Relaxed structures from a DFT study of the aqueous equilibrium [Co(H2O)6]²⁺ + C4H2O4²⁻ ⇌ [Co(C4H2O4)(H2O)5] + H2O; ligand, in any protonation state: maleate

They can include metastable forms and fragments. Learned potentials proposed many of the starting structures.

A dissolved species (4 C, 1 Co, 12 H and 9 O atoms, quartet), relaxed in B3LYP-D4 in a continuum of water:
26
pbc="F F F"
Co 0.981 0.157 -0.715
O -1.728 -2.781 1.566
C -2.065 -1.741 0.959
O -2.014 -1.588 -0.304
C -2.633 -0.621 1.796
C -2.027 0.535 2.112
C -0.693 0.949 1.594
O 0.092 0.043 1.147
O -0.416 2.179 1.588
H -3.635 -0.821 2.194
H -2.55 1.271 2.729
O 0.541 -1.894 -1.107
O -0.964 0.548 -1.539
O 2.883 -0.466 0.06
O 1.267 2.255 -0.453
O 2 0.359 -2.573
H -0.402 -2.034 -0.832
H 1.07 -2.533 -0.605
H -1.318 1.428 -1.339
H -1.556 -0.106 -1.078
H 3.614 0.154 -0.098
H 2.873 -0.608 1.021
H 0.735 2.417 0.378
H 2.18 2.509 -0.247
H 2.241 -0.478 -3.002
H 1.524 0.868 -3.249

A dissolved species (4 C, 1 Co, 12 H and 9 O atoms, quartet), relaxed in B3LYP-D4 in a continuum of water:
26
pbc="F F F"
Co 0.498 -0.734 -0.832
O 0.732 2.384 1.272
C -0.467 2.508 0.891
O -0.825 2.922 -0.244
C -1.531 2.155 1.905
C -1.987 0.912 2.137
C -1.495 -0.272 1.373
O -1.135 -0.064 0.165
O -1.436 -1.395 1.938
H -1.887 2.988 2.522
H -2.687 0.719 2.955
O 2.207 -1.345 -1.943
O 1.851 0.02 0.644
O -0.728 -1.538 -2.404
O 0.515 1.138 -1.891
O 0.341 -2.567 0.28
H -0.329 -2.317 0.974
H -1.615 -1.789 -2.099
H 1.506 0.905 0.936
H 2.857 -1.882 -1.463
H 1.408 1.48 -2.055
H 1.854 -0.53 1.443
H 0.056 1.849 -1.374
H 2.031 -1.824 -2.769
H -0.878 -0.908 -3.127
H 1.144 -2.814 0.765

A dissolved species (4 C, 1 Co, 12 H and 9 O atoms, quartet), relaxed in B3LYP-D4 in a continuum of water:
26
pbc="F F F"
Co 1.153 -0.198 -0.324
O -2.892 1.617 -1.712
C -2.698 0.693 -0.893
O -2.245 -0.461 -1.191
C -3.106 0.959 0.536
C -2.294 1.174 1.584
C -0.808 1.079 1.524
O -0.242 1.178 0.385
O -0.185 0.862 2.601
H -4.19 1.011 0.688
H -2.723 1.36 2.573
O -0.317 -1.719 0.16
O 2.026 -0.208 1.627
O 2.476 -1.69 -1.066
O 0.22 -0.11 -2.23
O 2.555 1.292 -0.893
H -0.458 -1.826 1.114
H -1.167 -1.344 -0.201
H 1.283 0.188 2.172
H 2.188 -1.093 1.991
H 3.295 -1.821 -0.561
H 2.083 -2.573 -1.159
H 0.513 -0.772 -2.875
H -0.75 -0.267 -2.088
H 3.177 1.043 -1.597
H 3.105 1.627 -0.166

A dissolved species (4 C, 1 Co, 12 H and 9 O atoms, quartet), relaxed in B3LYP-D4 in a continuum of water:
26
pbc="F F F"
Co 0.466 -0.723 -0.761
O 0.633 2.391 1.382
C -0.539 2.535 0.928
O -0.821 2.953 -0.226
C -1.666 2.206 1.882
C -2.145 0.97 2.097
C -1.617 -0.219 1.366
O -1.171 -0.008 0.189
O -1.614 -1.347 1.926
H -2.048 3.05 2.468
H -2.894 0.788 2.873
O 2.215 -1.341 -1.808
O 1.774 0.037 0.756
O -0.778 -1.536 -2.317
O 0.507 1.13 -1.852
O 0.249 -2.535 0.374
H -0.458 -2.275 1.027
H -0.347 -1.657 -3.179
H 2.668 0.211 0.422
H 2.783 -1.975 -1.341
H 1.402 1.462 -2.022
H 1.42 0.924 1.035
H 0.058 1.849 -1.336
H 2.061 -1.729 -2.684
H -1.167 -2.399 -2.102
H 1.028 -2.762 0.905

A dissolved species with 12 outer waters (4 C, 1 Co, 36 H and 21 O atoms, quartet), relaxed in B3LYP-D4 in a continuum of water:
62
pbc="F F F"
Co 0.586 0.317 -0.238
O -2.359 -2.066 2.449
C -2.67 -1.081 1.732
O -2.711 -1.094 0.463
C -3.093 0.179 2.443
C -2.409 1.331 2.541
C -1.083 1.574 1.91
O -0.359 0.564 1.617
O -0.736 2.762 1.672
H -4.074 0.106 2.926
H -2.853 2.181 3.065
O -0.155 -1.616 -0.427
O -1.376 0.78 -1.121
O 2.391 -0.171 0.754
O 1.039 2.387 -0.336
O 1.649 -0.037 -2.088
H -1.059 -1.696 -0.058
H 0.354 -2.418 -0.158
H -1.738 1.706 -1.168
H -2.029 0.246 -0.615
H 3.188 -0.111 0.19
H 2.445 -1.009 1.276
H 0.495 2.739 0.414
H 1.987 2.638 -0.162
H 1.829 -1.011 -2.147
H 1.048 0.19 -2.837
O -2.311 3.263 -1.556
H -1.481 3.533 -2.008
H -2.379 3.826 -0.749
O -1.406 -4.376 1.183
H -1.677 -3.571 1.688
H -1.953 -4.295 0.372
O -0.384 0.785 -3.69
H -0.801 0.321 -4.431
H -0.957 0.632 -2.904
O 1.156 -3.877 0.29
H 1.626 -3.491 1.066
H 0.278 -4.176 0.638
O 4.174 0.611 -1.249
H 3.373 0.458 -1.801
H 4.926 0.259 -1.747
O 0.151 -1.319 3.535
H -0.682 -1.813 3.403
H 0.037 -0.577 2.895
O 2.343 -2.685 -2.045
H 2.151 -3.201 -2.843
H 1.917 -3.181 -1.314
O 0.214 3.436 -2.78
H 0.042 2.619 -3.29
H 0.576 3.102 -1.928
O -2.543 4.606 0.864
H -1.892 3.988 1.282
H -2.126 5.48 0.904
O 3.645 2.967 0.018
H 3.995 2.191 -0.482
H 3.913 3.744 -0.495
O 2.274 -2.41 2.308
H 2.981 -2.637 2.931
H 1.505 -2.087 2.856
O -3.161 -3.501 -0.856
H -2.798 -3.384 -1.747
H -3.035 -2.626 -0.417
